Relaxed structures from a DFT study of atomic S adsorbed on bare cubic TaN(100), distorted

They can include metastable forms and reference structures, such as a clean host or a free molecule. Learned potentials proposed many of the starting structures, and made any amorphous part.

A slab (N48STa48), relaxed in r2SCAN+rVV10 with the first 32 atoms held:
97
Lattice="12.4087 0 0 0 12.4087 0 0 0 22" pbc="T T F"
N 0 0 5
N 3.102 0 5
N 6.204 0 5
N 9.306 0 5
Ta 1.551 1.551 5
Ta 4.653 1.551 5
Ta 7.755 1.551 5
Ta 10.858 1.551 5
N 0 3.102 5
N 3.102 3.102 5
N 6.204 3.102 5
N 9.306 3.102 5
Ta 1.551 4.653 5
Ta 4.653 4.653 5
Ta 7.755 4.653 5
Ta 10.858 4.653 5
N 0 6.204 5
N 3.102 6.204 5
N 6.204 6.204 5
N 9.306 6.204 5
Ta 1.551 7.755 5
Ta 4.653 7.755 5
Ta 7.755 7.755 5
Ta 10.858 7.755 5
N 0 9.306 5
N 3.102 9.306 5
N 6.204 9.306 5
N 9.306 9.306 5
Ta 1.551 10.858 5
Ta 4.653 10.858 5
Ta 7.755 10.858 5
Ta 10.858 10.858 5
Ta 9.152 0.042 7.135
N 4.671 1.341 7.08
N 10.891 1.368 7.129
N 1.568 1.743 7.103
Ta 9.409 3.017 7.109
N 1.611 4.465 7.13
N 7.763 4.456 7.088
N 4.634 4.841 7.096
N 10.78 4.788 7.143
Ta 9.118 6.201 7.141
N 10.844 7.545 7.129
N 1.592 7.912 7.093
N 7.803 7.931 7.119
Ta 3.31 9.289 7.134
Ta 9.506 9.299 7.147
N 1.617 10.683 7.101
N 7.851 10.691 7.095
N 4.59 11.043 7.122
N 10.861 11.046 7.14
Ta 6.358 12.372 7.129
Ta 0.164 0.004 7.2
Ta 2.905 0.024 7.168
N 7.699 1.666 7.189
Ta 3.267 3.087 7.231
Ta 6.058 3.074 7.184
Ta 12.317 3.11 7.221
Ta 0.13 6.17 7.175
Ta 2.912 6.196 7.157
Ta 6.333 6.209 7.227
N 4.647 7.559 7.155
Ta 6.136 9.304 7.202
Ta 12.328 9.303 7.202
Ta 1.48 1.618 9.232
Ta 4.636 1.643 9.186
Ta 10.993 1.655 9.231
Ta 1.461 4.542 9.243
Ta 11.003 4.535 9.236
Ta 4.67 4.624 9.187
Ta 7.659 4.756 9.182
Ta 1.432 7.817 9.214
Ta 7.648 7.823 9.24
Ta 10.97 7.849 9.231
Ta 4.775 10.746 9.216
Ta 11.002 10.732 9.237
Ta 1.44 10.768 9.22
Ta 7.638 10.765 9.196
N 9.264 0.028 9.27
N 9.302 3.088 9.34
N 3.085 6.206 9.344
Ta 4.793 7.849 9.261
N 6.221 0.041 9.37
N 9.282 6.21 9.35
N 3.131 9.297 9.408
N 9.327 9.308 9.428
N 3.107 12.386 9.354
N 6.25 3.078 9.472
N 12.382 6.18 9.53
N 12.386 12.403 9.537
N 3.107 3.119 9.582
N 6.156 6.218 9.631
Ta 7.793 1.543 9.837
N 0.022 3.085 9.937
N 0.02 9.288 9.915
N 6.222 9.315 9.944
S 7.893 1.474 12.004

A slab (N48STa48), relaxed in r2SCAN+rVV10 with the first 32 atoms held:
97
Lattice="12.4087 0 0 0 12.4087 0 0 0 22" pbc="T T F"
N 0 0 5
N 3.102 0 5
N 6.204 0 5
N 9.306 0 5
Ta 1.551 1.551 5
Ta 4.653 1.551 5
Ta 7.755 1.551 5
Ta 10.858 1.551 5
N 0 3.102 5
N 3.102 3.102 5
N 6.204 3.102 5
N 9.306 3.102 5
Ta 1.551 4.653 5
Ta 4.653 4.653 5
Ta 7.755 4.653 5
Ta 10.858 4.653 5
N 0 6.204 5
N 3.102 6.204 5
N 6.204 6.204 5
N 9.306 6.204 5
Ta 1.551 7.755 5
Ta 4.653 7.755 5
Ta 7.755 7.755 5
Ta 10.858 7.755 5
N 0 9.306 5
N 3.102 9.306 5
N 6.204 9.306 5
N 9.306 9.306 5
Ta 1.551 10.858 5
Ta 4.653 10.858 5
Ta 7.755 10.858 5
Ta 10.858 10.858 5
Ta 2.932 0 7.116
N 4.615 1.384 7.149
N 10.786 1.358 7.105
N 1.553 1.725 7.148
N 7.795 1.741 7.107
Ta 3.224 3.127 7.139
N 1.542 4.49 7.121
N 7.792 4.475 7.106
N 4.665 4.819 7.103
N 10.873 4.856 7.088
Ta 2.943 6.204 7.1
Ta 9.124 6.204 7.149
N 4.663 7.59 7.104
N 10.873 7.552 7.088
N 1.543 7.918 7.119
N 7.792 7.934 7.106
Ta 3.224 9.283 7.138
N 1.552 10.683 7.148
N 7.796 10.668 7.107
N 4.616 11.025 7.149
N 10.786 11.05 7.105
Ta 0.078 0 7.217
Ta 6.324 0 7.181
Ta 9.069 0 7.163
Ta 6.108 3.095 7.224
Ta 9.501 3.116 7.151
Ta 12.267 3.106 7.22
Ta 6.359 6.205 7.183
Ta 6.109 9.314 7.224
Ta 9.502 9.292 7.151
Ta 12.268 9.302 7.22
Ta 0.211 6.204 7.316
Ta 1.418 1.446 9.25
Ta 10.957 1.483 9.215
Ta 7.636 1.64 9.226
Ta 4.776 1.655 9.244
Ta 4.764 4.543 9.218
Ta 7.628 4.574 9.215
Ta 10.875 4.558 9.188
N 3.248 6.205 9.185
Ta 7.628 7.835 9.216
Ta 4.765 7.867 9.218
Ta 10.874 7.851 9.188
Ta 4.776 10.754 9.244
Ta 7.637 10.769 9.226
Ta 10.957 10.925 9.215
Ta 1.418 10.961 9.25
N 3.081 0 9.348
N 9.23 6.204 9.331
N 9.271 0 9.354
N 3.115 3.109 9.377
N 9.318 3.067 9.437
N 3.115 9.3 9.376
N 9.319 9.342 9.438
N 6.174 0 9.543
Ta 1.476 4.86 9.516
N 6.197 6.205 9.515
N 12.14 6.204 9.477
Ta 1.476 7.544 9.513
N 0.048 3.131 9.561
N 0.048 9.276 9.561
N 12.362 0 9.889
N 6.211 3.099 9.914
N 6.211 9.311 9.915
S 1.643 6.2 11.566

A slab (N48STa48), relaxed in r2SCAN+rVV10 with the first 32 atoms held:
97
Lattice="12.4087 0 0 0 12.4087 0 0 0 22" pbc="T T F"
N 0 0 5
N 3.102 0 5
N 6.204 0 5
N 9.306 0 5
Ta 1.551 1.551 5
Ta 4.653 1.551 5
Ta 7.755 1.551 5
Ta 10.858 1.551 5
N 0 3.102 5
N 3.102 3.102 5
N 6.204 3.102 5
N 9.306 3.102 5
Ta 1.551 4.653 5
Ta 4.653 4.653 5
Ta 7.755 4.653 5
Ta 10.858 4.653 5
N 0 6.204 5
N 3.102 6.204 5
N 6.204 6.204 5
N 9.306 6.204 5
Ta 1.551 7.755 5
Ta 4.653 7.755 5
Ta 7.755 7.755 5
Ta 10.858 7.755 5
N 0 9.306 5
N 3.102 9.306 5
N 6.204 9.306 5
N 9.306 9.306 5
Ta 1.551 10.858 5
Ta 4.653 10.858 5
Ta 7.755 10.858 5
Ta 10.858 10.858 5
Ta 2.981 0.022 7.138
N 4.663 1.388 7.12
N 10.821 1.373 7.106
N 1.542 1.716 7.103
N 7.74 1.754 7.087
Ta 3.262 3.102 7.1
Ta 9.489 3.102 7.149
N 1.543 4.487 7.103
N 7.74 4.451 7.087
N 4.663 4.816 7.12
N 10.821 4.831 7.106
Ta 2.981 6.181 7.138
N 4.652 7.582 7.148
N 10.818 7.565 7.106
N 1.588 7.922 7.149
N 7.827 7.948 7.104
Ta 3.271 9.306 7.116
N 1.587 10.69 7.149
N 7.827 10.664 7.104
N 4.652 11.031 7.148
N 10.817 11.047 7.106
Ta 6.347 0.003 7.219
Ta 9.112 0.013 7.152
Ta 12.254 3.102 7.183
Ta 0.096 6.21 7.225
Ta 6.346 6.201 7.219
Ta 9.112 6.191 7.152
Ta 6.126 9.306 7.217
Ta 9.544 9.306 7.162
Ta 12.289 9.306 7.182
Ta 0.096 12.401 7.225
Ta 5.995 3.102 7.315
Ta 1.439 1.44 9.218
Ta 7.739 1.456 9.187
Ta 10.987 1.47 9.217
N 2.957 3.102 9.186
Ta 7.739 4.749 9.187
Ta 10.987 4.733 9.217
Ta 1.44 4.763 9.217
Ta 1.428 7.651 9.245
Ta 10.976 7.666 9.226
Ta 7.657 7.824 9.215
Ta 7.657 10.79 9.215
Ta 10.976 10.946 9.226
Ta 1.428 10.961 9.244
N 9.383 3.102 9.331
Ta 4.788 7.859 9.25
N 3.125 9.306 9.348
Ta 4.788 10.752 9.25
N 3.089 0.006 9.375
N 3.089 6.197 9.375
N 9.295 6.239 9.438
N 9.342 9.306 9.353
N 9.295 12.373 9.438
Ta 4.731 1.761 9.513
N 0.007 3.102 9.515
N 6.474 3.102 9.477
Ta 4.73 4.444 9.513
N 0.031 9.306 9.546
N 6.158 0.03 9.561
N 6.158 6.175 9.561
N 12.403 6.209 9.916
N 6.252 9.307 9.891
N 12.403 12.404 9.916
S 4.564 3.102 11.566

A slab (N48STa48), relaxed in rev-vdW-DF2 with the first 32 atoms held:
97
Lattice="12.4534 0 0 0 12.4534 0 0 0 22.0792" pbc="T T F"
N 0 0 5.018
N 3.113 0 5.018
N 6.226 0 5.018
N 9.339 0 5.018
Ta 1.557 1.557 5.018
Ta 4.67 1.557 5.018
Ta 7.783 1.557 5.018
Ta 10.897 1.557 5.018
N 0 3.113 5.018
N 3.113 3.113 5.018
N 6.226 3.113 5.018
N 9.339 3.113 5.018
Ta 1.557 4.67 5.018
Ta 4.67 4.67 5.018
Ta 7.783 4.67 5.018
Ta 10.897 4.67 5.018
N 0 6.226 5.018
N 3.113 6.226 5.018
N 6.226 6.226 5.018
N 9.339 6.226 5.018
Ta 1.557 7.783 5.018
Ta 4.67 7.783 5.018
Ta 7.783 7.783 5.018
Ta 10.897 7.783 5.018
N 0 9.339 5.018
N 3.113 9.339 5.018
N 6.226 9.339 5.018
N 9.339 9.339 5.018
Ta 1.557 10.897 5.018
Ta 4.67 10.897 5.018
Ta 7.783 10.897 5.018
Ta 10.897 10.897 5.018
N 4.67 1.366 7.124
N 10.899 1.383 7.146
N 1.558 1.75 7.149
N 7.792 4.502 7.135
N 4.652 4.851 7.136
N 1.564 7.948 7.143
N 1.583 10.731 7.149
N 7.807 10.723 7.13
N 4.62 11.073 7.142
Ta 0.139 0.008 7.23
Ta 2.928 0.015 7.179
Ta 9.177 0.011 7.157
N 7.763 1.681 7.204
Ta 3.269 3.109 7.219
Ta 6.102 3.091 7.22
Ta 9.452 3.076 7.162
N 1.585 4.491 7.162
N 10.841 4.832 7.163
Ta 0.116 6.212 7.22
Ta 2.94 6.232 7.177
Ta 9.172 6.244 7.166
N 4.662 7.604 7.175
N 10.883 7.609 7.16
N 7.787 7.968 7.168
Ta 3.274 9.326 7.185
Ta 9.496 9.341 7.191
Ta 12.345 9.344 7.247
N 10.9 11.073 7.162
Ta 6.37 12.446 7.171
Ta 12.333 3.126 7.259
Ta 6.344 6.231 7.251
Ta 6.107 9.342 7.261
Ta 4.691 1.64 9.233
Ta 4.714 4.658 9.24
Ta 7.702 4.747 9.243
Ta 4.732 10.813 9.248
Ta 7.707 10.884 9.23
N 9.317 0.019 9.335
Ta 1.501 1.571 9.263
Ta 10.981 1.636 9.257
Ta 1.495 4.625 9.272
Ta 11.005 4.604 9.269
Ta 1.471 7.804 9.263
Ta 4.759 7.83 9.291
Ta 7.707 7.78 9.278
Ta 10.982 7.851 9.275
Ta 11.001 10.798 9.273
Ta 1.473 10.855 9.263
N 6.224 0.037 9.435
N 9.328 3.103 9.397
N 3.093 6.229 9.425
N 9.335 6.232 9.417
N 3.1 12.439 9.419
N 3.119 3.128 9.543
N 6.278 3.096 9.514
N 3.127 9.331 9.485
N 9.347 9.335 9.485
N 12.436 6.214 9.607
N 12.43 12.45 9.589
N 6.186 6.237 9.674
N 6.257 9.343 9.746
N 0.036 3.104 9.771
N 0.027 9.326 9.804
Ta 7.799 1.54 9.888
S 7.889 1.474 12.065

A slab (N48STa48), relaxed in vdW-DF2 with the first 32 atoms held:
97
Lattice="12.7711 0 0 0 12.7711 0 0 0 22.6424" pbc="T T F"
N 0 0 5.146
N 3.193 0 5.146
N 6.385 0 5.146
N 9.578 0 5.146
Ta 1.596 1.596 5.146
Ta 4.789 1.596 5.146
Ta 7.981 1.596 5.146
Ta 11.175 1.596 5.146
N 0 3.193 5.146
N 3.193 3.193 5.146
N 6.385 3.193 5.146
N 9.578 3.193 5.146
Ta 1.596 4.789 5.146
Ta 4.789 4.789 5.146
Ta 7.981 4.789 5.146
Ta 11.175 4.789 5.146
N 0 6.385 5.146
N 3.193 6.385 5.146
N 6.385 6.385 5.146
N 9.578 6.385 5.146
Ta 1.596 7.981 5.146
Ta 4.789 7.981 5.146
Ta 7.981 7.981 5.146
Ta 11.175 7.981 5.146
N 0 9.578 5.146
N 3.193 9.578 5.146
N 6.385 9.578 5.146
N 9.578 9.578 5.146
Ta 1.596 11.175 5.146
Ta 4.789 11.175 5.146
Ta 7.981 11.175 5.146
Ta 11.175 11.175 5.146
N 4.791 1.395 7.31
N 7.812 1.64 7.339
N 1.616 1.796 7.321
Ta 9.611 2.992 7.315
N 7.986 4.556 7.296
N 4.785 5.005 7.348
N 1.681 8.131 7.311
N 8.072 8.183 7.325
Ta 3.438 9.59 7.344
Ta 9.819 9.591 7.334
N 1.682 10.971 7.318
N 8.161 11.102 7.313
Ta 6.454 12.658 7.35
Ta 2.956 0.027 7.398
Ta 9.512 0.152 7.367
N 11.307 1.444 7.373
Ta 6.201 3.182 7.368
N 1.632 4.621 7.377
N 11.066 4.857 7.354
Ta 0.119 6.36 7.385
Ta 2.993 6.355 7.365
Ta 6.512 6.402 7.425
Ta 9.355 6.362 7.357
N 11.11 7.744 7.382
N 4.766 7.803 7.398
Ta 6.357 9.618 7.424
Ta 12.714 9.56 7.44
N 4.666 11.382 7.373
N 11.181 11.385 7.404
Ta 0.191 12.761 7.425
Ta 3.34 3.204 7.494
Ta 12.709 3.199 7.495
N 9.488 0.096 9.525
Ta 4.708 1.712 9.49
Ta 11.302 4.604 9.531
Ta 4.615 4.727 9.513
Ta 7.808 4.962 9.466
Ta 1.45 8.029 9.522
Ta 7.876 8.095 9.512
Ta 11.325 8.086 9.537
Ta 1.494 11.055 9.53
Ta 4.936 11.055 9.544
Ta 7.837 11.051 9.501
N 6.427 0.051 9.609
Ta 1.505 1.659 9.565
Ta 11.318 1.698 9.55
N 9.547 3.136 9.596
Ta 1.448 4.62 9.598
N 3.136 6.348 9.604
N 9.485 6.359 9.591
Ta 5.001 8.137 9.579
N 3.235 9.549 9.648
Ta 11.387 11.001 9.564
N 3.198 12.748 9.62
N 6.389 3.173 9.689
N 9.629 9.593 9.66
N 12.708 6.322 9.774
N 6.319 6.416 9.847
N 12.742 12.748 9.819
N 3.141 3.182 9.98
Ta 8.04 1.579 10.182
N 12.752 3.153 10.329
N 0.053 9.536 10.274
N 6.422 9.622 10.329
S 8.111 1.51 12.382

A slab (N48STa48), relaxed in RPBE with the first 32 atoms held:
97
Lattice="12.5552 0 0 0 12.5552 0 0 0 22.2596" pbc="T T F"
N 0 0 5.059
N 3.139 0 5.059
N 6.277 0 5.059
N 9.416 0 5.059
Ta 1.569 1.569 5.059
Ta 4.708 1.569 5.059
Ta 7.846 1.569 5.059
Ta 10.986 1.569 5.059
N 0 3.139 5.059
N 3.139 3.139 5.059
N 6.277 3.139 5.059
N 9.416 3.139 5.059
Ta 1.569 4.708 5.059
Ta 4.708 4.708 5.059
Ta 7.846 4.708 5.059
Ta 10.986 4.708 5.059
N 0 6.277 5.059
N 3.139 6.277 5.059
N 6.277 6.277 5.059
N 9.416 6.277 5.059
Ta 1.569 7.846 5.059
Ta 4.708 7.846 5.059
Ta 7.846 7.846 5.059
Ta 10.986 7.846 5.059
N 0 9.416 5.059
N 3.139 9.416 5.059
N 6.277 9.416 5.059
N 9.416 9.416 5.059
Ta 1.569 10.986 5.059
Ta 4.708 10.986 5.059
Ta 7.846 10.986 5.059
Ta 10.986 10.986 5.059
Ta 9.258 0.021 7.222
N 4.717 1.369 7.174
N 10.993 1.392 7.211
N 1.593 1.76 7.195
Ta 9.527 3.087 7.207
N 1.623 4.531 7.217
N 7.857 4.529 7.179
N 4.695 4.894 7.186
N 10.916 4.864 7.227
Ta 2.958 6.276 7.247
Ta 9.238 6.289 7.232
N 4.697 7.655 7.236
N 10.968 7.657 7.214
N 1.597 7.998 7.183
N 7.881 8.028 7.208
Ta 3.32 9.396 7.238
N 1.621 10.823 7.192
N 7.905 10.818 7.179
N 4.644 11.166 7.201
N 10.993 11.17 7.225
Ta 6.42 12.536 7.22
Ta 0.148 0.011 7.277
Ta 2.945 0.02 7.253
N 7.816 1.686 7.251
Ta 3.297 3.131 7.299
Ta 6.153 3.11 7.265
Ta 12.469 3.151 7.284
Ta 0.119 6.252 7.261
Ta 6.396 6.288 7.296
Ta 6.194 9.409 7.272
Ta 9.589 9.419 7.25
Ta 12.472 9.418 7.276
Ta 1.498 1.637 9.338
Ta 4.711 1.666 9.293
Ta 11.122 1.675 9.331
Ta 11.135 4.595 9.339
Ta 4.736 4.686 9.294
Ta 7.753 4.809 9.294
Ta 1.458 7.91 9.326
Ta 7.752 7.903 9.344
Ta 11.095 7.938 9.339
Ta 1.465 10.896 9.329
Ta 4.819 10.877 9.315
Ta 7.739 10.911 9.297
Ta 11.128 10.857 9.345
N 9.366 0.033 9.399
Ta 1.485 4.6 9.35
Ta 4.84 7.932 9.365
N 6.293 0.039 9.503
N 9.421 3.122 9.468
N 3.12 6.275 9.475
N 9.39 6.284 9.485
N 3.134 12.542 9.475
N 6.327 3.119 9.595
N 3.17 9.409 9.557
N 9.437 9.418 9.57
N 3.151 3.154 9.682
N 12.54 6.258 9.653
N 12.539 12.546 9.651
N 6.239 6.294 9.753
Ta 7.884 1.555 9.982
N 0.026 3.125 10.04
N 0.02 9.398 10.018
N 6.298 9.423 10.012
S 7.975 1.493 12.172
